Relaxed point defects in CoMn4Ge3 (P-31m)

Each is one defect in a periodic cell, named by the atoms that it adds and removes. Nearby atoms may have rearranged, and its site needn't be the most stable one. Unless it was free, the lattice is the bulk crystal's, which may come from another functional.

One interstitial H atom (Co6Ge18HMn24, net moment 87.8 μB), relaxed in r2SCAN with the lattice free:
49
Lattice="3.6014 -6.2379 -4.9525 -7.2029 0 -4.9525 0 0 -14.8574" pbc="T T T"
Mn -4.463 -4.737 -23.537
Mn -2.744 -4.768 -21.084
Ge -5.02 -3.772 -21.023
Co 0.005 -4.171 -19.811
Co -3.601 -2.089 -19.811
Ge -2.183 -3.796 -18.629
Ge -5.786 -2.445 -18.62
Mn -5.458 -0.004 -18.585
Mn -4.493 -4.686 -18.504
Mn 0.002 -4.168 -17.338
Mn -3.597 -2.091 -17.338
Mn -2.729 -4.743 -16.116
Ge -1.414 -2.465 -16.067
Mn -6.345 -1.477 -16.132
Ge -4.344 -0.004 -16.07
Ge -5.022 -3.77 -16.038
H -7.196 -0.004 -15.56
Co 0.015 -4.16 -14.859
Co -3.596 -2.075 -14.859
Ge -2.174 -3.782 -13.664
Ge -5.784 -2.449 -13.677
Ge -2.812 -0.004 -13.668
Mn -4.462 -4.74 -13.609
Mn -0.862 -1.509 -13.633
Mn -5.399 -0.004 -13.551
Mn 0.014 -4.164 -12.385
Mn -3.6 -2.078 -12.385
Mn -2.731 -4.746 -11.17
Mn -6.331 -1.502 -11.163
Mn -1.694 -0.004 -11.179
Ge -5.016 -3.78 -11.114
Ge -1.419 -2.474 -11.118
Ge -4.342 -0.004 -11.085
Co 0.001 -4.157 -9.906
Co -3.586 -2.086 -9.906
Ge -2.185 -3.8 -8.715
Ge -5.776 -2.464 -8.711
Mn -5.462 -0.004 -8.657
Ge -2.817 -0.004 -8.724
Mn -0.891 -1.56 -8.599
Mn 0.005 -4.155 -7.433
Mn -3.587 -2.081 -7.433
Mn -6.332 -1.5 -6.217
Ge -4.354 -0.004 -6.162
Mn -1.723 -0.004 -6.211
Ge -1.42 -2.476 -6.133
Ge -2.833 -0.004 -3.759
Mn -0.86 -1.506 -3.704
Mn -1.72 -0.004 -1.265
